Relaxed surfaces of MgAl2O4 (R-3m)

Miller indices refer to the conventional cell with roughly a = 3.0 Å, c = 24.1 Å. A slab's termination, or an adsorbate's site, needn't be the most stable one. Unless it was free, the lattice is the bulk crystal's, which may come from another functional.

A (0001) slab (4 Al, 2 Mg and 8 O atoms), relaxed in r2SCAN:
14
Lattice="3.0124 0 0 -1.5062 2.6088 0 0 0 30.2966" pbc="T T F"
O 0 0 7.152
Al 1.506 0.87 7.729
O 1.506 0.87 9.418
Mg 0 0 10.538
O 0 1.739 11.658
Al 0 1.739 13.347
O 0 0 13.912
O 0 1.739 16.384
Al 0 0 16.95
O 0 0 18.639
Mg 0 1.739 19.759
O 1.506 0.87 20.878
Al 1.506 0.87 22.568
O 0 1.739 23.145
